Relaxed crystal structures

LaAlTeO6 (P312), relaxed in r2SCAN:
{"group": "P312", "cell": {"a": 5.07, "c": 5.242}, "sites": [["La", "1a", 0, 0, 0], ["Al", "1d", "1/3", "2/3", 0.5], ["Te", "1f", "2/3", "1/3", 0.5], ["O", "6l", 0.0016, 0.377, 0.7044]]}

LaSbSiO6 (P312), relaxed in r2SCAN:
{"group": "P312", "cell": {"a": 5.016, "c": 5.223}, "sites": [["La", "1a", 0, 0, 0], ["Si", "1d", "1/3", "2/3", 0.5], ["Sb", "1f", "2/3", "1/3", 0.5], ["O", "6l", 0.026, 0.3901, 0.7004]]}

AlThSbO6 (P312), relaxed in r2SCAN:
{"group": "P312", "cell": {"a": 5.09, "c": 5.037}, "sites": [["Th", "1a", 0, 0, 0], ["Al", "1d", "1/3", "2/3", 0.5], ["Sb", "1f", "2/3", "1/3", 0.5], ["O", "6l", 0.0093, 0.3702, 0.7144]]}

AcSbSiO6 (P312), relaxed in r2SCAN:
{"group": "P312", "cell": {"a": 5.044, "c": 5.4}, "sites": [["Ac", "1a", 0, 0, 0], ["Si", "1d", "1/3", "2/3", 0.5], ["Sb", "1f", "2/3", "1/3", 0.5], ["O", "6l", 0.0256, 0.3954, 0.6951]]}

LaSbSiO6 (P-31c), relaxed in r2SCAN:
{"group": "P-31c", "cell": {"a": 5.018, "c": 10.432}, "sites": [["La", "2b", 0, 0, 0], ["Si", "2c", "1/3", "2/3", 0.25], ["Sb", "2d", "2/3", "1/3", 0.25], ["O", "12i", 0.0262, 0.3904, 0.3503]]}

LaSbSiO6 (P21/m), relaxed in r2SCAN:
{"group": "P2_1/m", "cell": {"a": 8.903, "b": 5.869, "c": 4.771, "beta": 103.85}, "sites": [["La", "2e", 0.3697, 0.25, 0.3465], ["Sb", "2a", 0, 0, 0], ["Si", "2e", 0.6729, 0.25, 0.0817], ["O", "2e", 0.5042, 0.25, 0.8534], ["O", "2e", 0.6349, 0.25, 0.3967], ["O", "4f", 0.2248, 0.5241, 0.9669], ["O", "2e", 0.9587, 0.25, 0.7265], ["O", "2e", 0.0802, 0.25, 0.2763]]}
